Relaxed structures from a DFT study of cyclo[CH(CH2CH3)CH2CH2CH2CH2] adsorbed on Ru(10-15)

They can include metastable forms and reference structures, such as a clean host or a free molecule. Learned potentials proposed many of the starting structures, and made any amorphous part.

A slab (C7H14Ru80), relaxed in rev-vdW-DF2 with the first 40 atoms held:
101
Lattice="12.5651 0 0 -1.1695 10.7792 0 0 0 25" pbc="T T F"
Ru 6.883 0.747 6
Ru 6.591 3.442 6
Ru 6.299 6.136 6
Ru 6.006 8.831 6
Ru 0.308 0.034 6.134
Ru 0.016 2.728 6.134
Ru -0.276 5.423 6.134
Ru -0.569 8.118 6.134
Ru 4.544 1.856 6.803
Ru 4.252 4.551 6.803
Ru 3.96 7.246 6.803
Ru 3.667 9.941 6.803
Ru 10.535 1.143 6.937
Ru 10.242 3.838 6.937
Ru 9.95 6.533 6.937
Ru 9.657 9.227 6.937
Ru 2.498 0.271 7.607
Ru 2.205 2.966 7.607
Ru 1.913 5.661 7.607
Ru 1.621 8.355 7.607
Ru 8.196 2.252 7.741
Ru 7.903 4.947 7.741
Ru 7.611 7.642 7.741
Ru 7.318 10.337 7.741
Ru 0.159 1.381 8.411
Ru -0.134 4.075 8.411
Ru -0.426 6.77 8.411
Ru -0.718 9.465 8.411
Ru 6.149 0.667 8.544
Ru 5.857 3.362 8.544
Ru 5.564 6.057 8.544
Ru 5.272 8.752 8.544
Ru 10.385 2.49 9.214
Ru 10.092 5.185 9.214
Ru 9.8 7.88 9.214
Ru 9.508 10.574 9.214
Ru 3.81 1.777 9.348
Ru 3.518 4.471 9.348
Ru 3.225 7.166 9.348
Ru 2.933 9.861 9.348
Ru 8.345 0.903 10.007
Ru 8.053 3.603 10.011
Ru 7.761 6.296 10.007
Ru 7.471 8.991 10.007
Ru 1.768 0.192 10.114
Ru 1.475 2.886 10.113
Ru 1.182 5.579 10.115
Ru 0.892 8.276 10.112
Ru 6.003 2.014 10.796
Ru 5.713 4.711 10.794
Ru 5.415 7.403 10.793
Ru 5.125 10.102 10.794
Ru 11.974 1.304 10.942
Ru 11.681 3.988 10.94
Ru 11.384 6.691 10.936
Ru 11.091 9.381 10.935
Ru 3.925 0.429 11.648
Ru 3.634 3.12 11.648
Ru 3.339 5.817 11.647
Ru 3.049 8.509 11.648
Ru 9.629 2.407 11.716
Ru 9.338 5.105 11.729
Ru 9.042 7.797 11.745
Ru 8.752 10.493 11.738
Ru 1.582 1.531 12.328
Ru 1.284 4.229 12.329
Ru 0.997 6.921 12.322
Ru 0.704 9.62 12.321
Ru 7.552 0.815 12.468
Ru 7.268 3.515 12.47
Ru 6.967 6.217 12.467
Ru 6.673 8.905 12.47
Ru 11.889 2.653 13.12
Ru 11.591 5.368 13.081
Ru 11.304 8.046 13.084
Ru 11.02 10.719 13.078
Ru 5.314 1.934 13.239
Ru 5.012 4.643 13.235
Ru 4.735 7.335 13.227
Ru 4.444 10.022 13.227
H 10.403 2.264 14.513
H 8.304 3.58 14.597
H 10.303 4.791 15.238
H 5.631 4.592 15.342
H 5.966 2.307 15.414
H 11.907 2.941 15.394
C 10.821 2.698 15.47
H 7.695 5.762 15.494
C 8.496 3.72 15.696
C 9.996 3.922 15.865
H 8.155 1.548 15.955
H 10.743 1.867 16.187
C 7.632 4.892 16.17
C 6.369 2.778 16.347
C 6.209 4.314 16.265
C 7.882 2.511 16.414
H 10.223 4.205 16.909
H 5.63 4.733 17.099
H 5.809 2.325 17.176
H 7.979 5.223 17.166
H 8.224 2.493 17.466

A slab (C7H14Ru80), relaxed in rev-vdW-DF2 with the first 40 atoms held:
101
Lattice="12.5651 0 0 -1.1695 10.7792 0 0 0 25" pbc="T T F"
Ru 6.883 0.747 6
Ru 6.591 3.442 6
Ru 6.299 6.136 6
Ru 6.006 8.831 6
Ru 0.308 0.034 6.134
Ru 0.016 2.728 6.134
Ru -0.276 5.423 6.134
Ru -0.569 8.118 6.134
Ru 4.544 1.856 6.803
Ru 4.252 4.551 6.803
Ru 3.96 7.246 6.803
Ru 3.667 9.941 6.803
Ru 10.535 1.143 6.937
Ru 10.242 3.838 6.937
Ru 9.95 6.533 6.937
Ru 9.657 9.227 6.937
Ru 2.498 0.271 7.607
Ru 2.205 2.966 7.607
Ru 1.913 5.661 7.607
Ru 1.621 8.355 7.607
Ru 8.196 2.252 7.741
Ru 7.903 4.947 7.741
Ru 7.611 7.642 7.741
Ru 7.318 10.337 7.741
Ru 0.159 1.381 8.411
Ru -0.134 4.075 8.411
Ru -0.426 6.77 8.411
Ru -0.718 9.465 8.411
Ru 6.149 0.667 8.544
Ru 5.857 3.362 8.544
Ru 5.564 6.057 8.544
Ru 5.272 8.752 8.544
Ru 10.385 2.49 9.214
Ru 10.092 5.185 9.214
Ru 9.8 7.88 9.214
Ru 9.508 10.574 9.214
Ru 3.81 1.777 9.348
Ru 3.518 4.471 9.348
Ru 3.225 7.166 9.348
Ru 2.933 9.861 9.348
Ru 8.347 0.906 10.007
Ru 8.054 3.598 10.007
Ru 7.76 6.295 10.008
Ru 7.469 8.992 10.009
Ru 1.769 0.189 10.114
Ru 1.476 2.888 10.114
Ru 1.183 5.582 10.114
Ru 0.89 8.274 10.114
Ru 6.003 2.016 10.795
Ru 5.71 4.71 10.795
Ru 5.416 7.404 10.796
Ru 5.126 10.099 10.794
Ru 11.968 1.299 10.936
Ru 11.681 3.997 10.941
Ru 11.096 9.379 10.941
Ru 11.396 6.691 10.952
Ru 3.93 0.429 11.645
Ru 3.637 3.119 11.645
Ru 3.343 5.815 11.648
Ru 3.05 8.511 11.647
Ru 9.628 2.409 11.738
Ru 9.334 5.101 11.715
Ru 9.041 7.798 11.712
Ru 8.751 10.492 11.739
Ru 1.585 1.533 12.319
Ru 1.287 4.23 12.325
Ru 1.002 6.921 12.329
Ru 0.699 9.617 12.325
Ru 7.552 0.82 12.471
Ru 7.259 3.516 12.471
Ru 6.963 6.209 12.473
Ru 6.672 8.904 12.472
Ru 11.896 2.633 13.083
Ru 11.612 5.335 13.116
Ru 11.326 8.059 13.119
Ru 11.014 10.76 13.083
Ru 5.325 1.941 13.232
Ru 5.033 4.636 13.231
Ru 4.741 7.332 13.232
Ru 4.446 10.027 13.23
H 9.801 7.646 14.353
H 10.035 5.184 14.477
H 11.69 5.453 15.295
H 8.034 6.061 15.414
C 10.229 7.828 15.398
H 11.295 8.158 15.383
H 9.021 9.66 15.382
C 10.59 5.279 15.463
H 10.881 3.129 15.656
H 7.198 8.194 15.807
C 9.284 8.833 16.061
C 10.411 3.961 16.208
C 10.015 6.512 16.158
H 9.345 3.715 16.321
C 8.482 6.497 16.327
C 8.053 7.98 16.468
H 9.774 9.272 16.945
H 10.87 4.008 17.208
H 8.156 5.877 17.174
H 10.496 6.609 17.152
H 7.736 8.216 17.494

A slab (C7H14Ru80), relaxed in rev-vdW-DF2 with the first 40 atoms held:
101
Lattice="12.5651 0 0 -1.1695 10.7792 0 0 0 25" pbc="T T F"
Ru 6.883 0.747 6
Ru 6.591 3.442 6
Ru 6.299 6.136 6
Ru 6.006 8.831 6
Ru 0.308 0.034 6.134
Ru 0.016 2.728 6.134
Ru -0.276 5.423 6.134
Ru -0.569 8.118 6.134
Ru 4.544 1.856 6.803
Ru 4.252 4.551 6.803
Ru 3.96 7.246 6.803
Ru 3.667 9.941 6.803
Ru 10.535 1.143 6.937
Ru 10.242 3.838 6.937
Ru 9.95 6.533 6.937
Ru 9.657 9.227 6.937
Ru 2.498 0.271 7.607
Ru 2.205 2.966 7.607
Ru 1.913 5.661 7.607
Ru 1.621 8.355 7.607
Ru 8.196 2.252 7.741
Ru 7.903 4.947 7.741
Ru 7.611 7.642 7.741
Ru 7.318 10.337 7.741
Ru 0.159 1.381 8.411
Ru -0.134 4.075 8.411
Ru -0.426 6.77 8.411
Ru -0.718 9.465 8.411
Ru 6.149 0.667 8.544
Ru 5.857 3.362 8.544
Ru 5.564 6.057 8.544
Ru 5.272 8.752 8.544
Ru 10.385 2.49 9.214
Ru 10.092 5.185 9.214
Ru 9.8 7.88 9.214
Ru 9.508 10.574 9.214
Ru 3.81 1.777 9.348
Ru 3.518 4.471 9.348
Ru 3.225 7.166 9.348
Ru 2.933 9.861 9.348
Ru 8.349 0.906 10.009
Ru 8.054 3.601 10.008
Ru 7.76 6.296 10.007
Ru 7.47 8.991 10.008
Ru 1.768 0.188 10.114
Ru 1.476 2.887 10.111
Ru 1.182 5.581 10.117
Ru 0.889 8.274 10.115
Ru 6.003 2.016 10.794
Ru 5.71 4.71 10.797
Ru 5.416 7.405 10.797
Ru 5.124 10.1 10.794
Ru 11.966 1.298 10.937
Ru 11.676 3.99 10.936
Ru 11.387 6.689 10.937
Ru 11.095 9.387 10.939
Ru 3.925 0.427 11.648
Ru 3.634 3.122 11.648
Ru 3.344 5.814 11.644
Ru 3.049 8.511 11.648
Ru 9.626 2.411 11.745
Ru 9.333 5.106 11.738
Ru 9.04 7.796 11.737
Ru 8.751 10.489 11.742
Ru 1.583 1.532 12.32
Ru 1.29 4.219 12.317
Ru 1.006 6.92 12.319
Ru 0.708 9.628 12.318
Ru 7.549 0.821 12.47
Ru 7.258 3.514 12.471
Ru 6.967 6.211 12.469
Ru 6.673 8.907 12.47
Ru 11.889 2.641 13.081
Ru 11.581 5.325 13.079
Ru 11.296 8.053 13.098
Ru 11.013 10.758 13.081
Ru 5.322 1.939 13.231
Ru 5.032 4.635 13.237
Ru 4.739 7.339 13.237
Ru 4.443 10.03 13.23
H 1.461 6.631 14.672
H -0.444 8.202 14.949
H 1.838 4.301 14.992
H 11.901 5.532 15.257
H 3.885 7.217 15.347
H 4.122 4.868 15.353
C 1.297 6.298 15.731
H 10.579 7.543 15.718
C 11.672 7.629 15.817
C 1.978 4.931 15.892
C -0.206 6.277 15.969
C 3.465 5.234 16.18
C 3.565 6.766 16.323
H 1.982 8.301 16.379
C 2.134 7.235 16.609
H 1.519 4.381 16.732
H -0.686 8.302 16.664
H -0.427 5.852 16.965
H 3.818 4.718 17.085
H 4.305 7.094 17.065
H 1.885 7.079 17.676

A slab (C7H14Ru80), relaxed in rev-vdW-DF2 with the first 40 atoms held:
101
Lattice="12.5651 0 0 -1.1695 10.7792 0 0 0 25" pbc="T T F"
Ru 6.883 0.747 6
Ru 6.591 3.442 6
Ru 6.299 6.136 6
Ru 6.006 8.831 6
Ru 0.308 0.034 6.134
Ru 0.016 2.728 6.134
Ru -0.276 5.423 6.134
Ru -0.569 8.118 6.134
Ru 4.544 1.856 6.803
Ru 4.252 4.551 6.803
Ru 3.96 7.246 6.803
Ru 3.667 9.941 6.803
Ru 10.535 1.143 6.937
Ru 10.242 3.838 6.937
Ru 9.95 6.533 6.937
Ru 9.657 9.227 6.937
Ru 2.498 0.271 7.607
Ru 2.205 2.966 7.607
Ru 1.913 5.661 7.607
Ru 1.621 8.355 7.607
Ru 8.196 2.252 7.741
Ru 7.903 4.947 7.741
Ru 7.611 7.642 7.741
Ru 7.318 10.337 7.741
Ru 0.159 1.381 8.411
Ru -0.134 4.075 8.411
Ru -0.426 6.77 8.411
Ru -0.718 9.465 8.411
Ru 6.149 0.667 8.544
Ru 5.857 3.362 8.544
Ru 5.564 6.057 8.544
Ru 5.272 8.752 8.544
Ru 10.385 2.49 9.214
Ru 10.092 5.185 9.214
Ru 9.8 7.88 9.214
Ru 9.508 10.574 9.214
Ru 3.81 1.777 9.348
Ru 3.518 4.471 9.348
Ru 3.225 7.166 9.348
Ru 2.933 9.861 9.348
Ru 8.346 0.907 10.006
Ru 8.055 3.6 10.007
Ru 7.76 6.292 10.007
Ru 7.469 8.992 10.009
Ru 1.768 0.189 10.116
Ru 1.475 2.884 10.115
Ru 1.185 5.582 10.111
Ru 0.889 8.278 10.116
Ru 6.002 2.015 10.794
Ru 5.711 4.711 10.795
Ru 5.418 7.406 10.795
Ru 5.125 10.099 10.794
Ru 11.975 1.298 10.941
Ru 11.677 3.993 10.937
Ru 11.387 6.693 10.945
Ru 11.106 9.38 10.949
Ru 3.93 0.429 11.646
Ru 3.635 3.12 11.647
Ru 3.347 5.814 11.644
Ru 3.048 8.509 11.649
Ru 9.628 2.406 11.738
Ru 9.336 5.101 11.734
Ru 9.04 7.798 11.706
Ru 8.746 10.49 11.728
Ru 1.587 1.533 12.324
Ru 1.293 4.235 12.319
Ru 1.002 6.916 12.324
Ru 0.702 9.621 12.33
Ru 7.553 0.819 12.47
Ru 7.259 3.515 12.471
Ru 6.965 6.21 12.474
Ru 6.671 8.907 12.473
Ru 11.899 2.676 13.078
Ru 11.609 5.324 13.086
Ru 11.332 8.031 13.12
Ru 10.999 10.747 13.109
Ru 5.324 1.942 13.232
Ru 5.031 4.634 13.232
Ru 4.74 7.332 13.231
Ru 4.447 10.026 13.23
H 9.736 7.608 14.169
H 10.938 0.533 14.936
H 8.467 9.155 15.067
H 10.097 5.528 15.228
H 11.368 10.409 15.201
C 10.095 7.735 15.253
H 11.16 8.068 15.335
H 7.765 6.281 15.384
C 11.652 0.122 15.691
C 9.861 6.369 15.913
C 9.095 8.743 15.882
H 12.069 0.981 16.235
C 8.38 6.432 16.292
C 9.755 9.915 16.607
H 10.497 6.256 16.808
C 8.214 7.869 16.806
H 7.167 8.207 16.808
H 8.084 5.667 17.024
H 8.975 10.469 17.158
H 10.458 9.528 17.366
H 8.588 7.935 17.844

A slab (C7H14Ru80), relaxed in rev-vdW-DF2 with the first 40 atoms held:
101
Lattice="12.5651 0 0 -1.1695 10.7792 0 0 0 25" pbc="T T F"
Ru 6.883 0.747 6
Ru 6.591 3.442 6
Ru 6.299 6.136 6
Ru 6.006 8.831 6
Ru 0.308 0.034 6.134
Ru 0.016 2.728 6.134
Ru -0.276 5.423 6.134
Ru -0.569 8.118 6.134
Ru 4.544 1.856 6.803
Ru 4.252 4.551 6.803
Ru 3.96 7.246 6.803
Ru 3.667 9.941 6.803
Ru 10.535 1.143 6.937
Ru 10.242 3.838 6.937
Ru 9.95 6.533 6.937
Ru 9.657 9.227 6.937
Ru 2.498 0.271 7.607
Ru 2.205 2.966 7.607
Ru 1.913 5.661 7.607
Ru 1.621 8.355 7.607
Ru 8.196 2.252 7.741
Ru 7.903 4.947 7.741
Ru 7.611 7.642 7.741
Ru 7.318 10.337 7.741
Ru 0.159 1.381 8.411
Ru -0.134 4.075 8.411
Ru -0.426 6.77 8.411
Ru -0.718 9.465 8.411
Ru 6.149 0.667 8.544
Ru 5.857 3.362 8.544
Ru 5.564 6.057 8.544
Ru 5.272 8.752 8.544
Ru 10.385 2.49 9.214
Ru 10.092 5.185 9.214
Ru 9.8 7.88 9.214
Ru 9.508 10.574 9.214
Ru 3.81 1.777 9.348
Ru 3.518 4.471 9.348
Ru 3.225 7.166 9.348
Ru 2.933 9.861 9.348
Ru 8.345 0.906 10.009
Ru 8.056 3.602 10.008
Ru 7.765 6.296 10.009
Ru 7.468 8.991 10.01
Ru 1.768 0.192 10.113
Ru 1.475 2.885 10.116
Ru 1.183 5.579 10.111
Ru 0.891 8.275 10.113
Ru 6.001 2.016 10.796
Ru 5.709 4.711 10.793
Ru 5.416 7.406 10.794
Ru 5.122 10.099 10.802
Ru 11.969 1.299 10.938
Ru 11.677 3.995 10.939
Ru 11.382 6.688 10.937
Ru 11.09 9.383 10.936
Ru 3.93 0.426 11.636
Ru 3.633 3.12 11.649
Ru 3.339 5.817 11.65
Ru 3.051 8.512 11.643
Ru 9.627 2.407 11.739
Ru 9.336 5.101 11.745
Ru 9.042 7.8 11.743
Ru 8.747 10.495 11.739
Ru 1.588 1.532 12.319
Ru 1.29 4.233 12.319
Ru 0.997 6.922 12.322
Ru 0.702 9.608 12.314
Ru 7.551 0.823 12.47
Ru 7.258 3.518 12.469
Ru 6.964 6.212 12.47
Ru 6.669 8.903 12.472
Ru 11.887 2.665 13.085
Ru 11.598 5.36 13.083
Ru 11.309 8.036 13.081
Ru 11.004 10.727 13.085
Ru 5.327 1.959 13.232
Ru 5.029 4.641 13.229
Ru 4.74 7.318 13.23
Ru 4.445 10.029 13.255
H 2.243 0.934 14.644
H 2.881 9.953 14.786
H 12.248 0.245 15.212
H -0.241 2.586 15.206
H 4.413 1.709 15.4
H 2.037 3.237 15.424
C 2.383 1.083 15.746
C 3.267 10.342 15.764
H 4.373 10.338 15.777
C 3.873 0.958 16.031
C 0.234 2.167 16.136
C 1.754 2.431 16.121
H 0.409 9.821 16.057
C 0.064 0.634 16.2
C 1.468 0.067 16.442
H 2.933 9.6 16.506
H 11.88 0.302 16.931
H -0.28 2.683 16.959
H 4.087 1.256 17.074
H 2.097 2.726 17.128
H 1.691 0.05 17.526
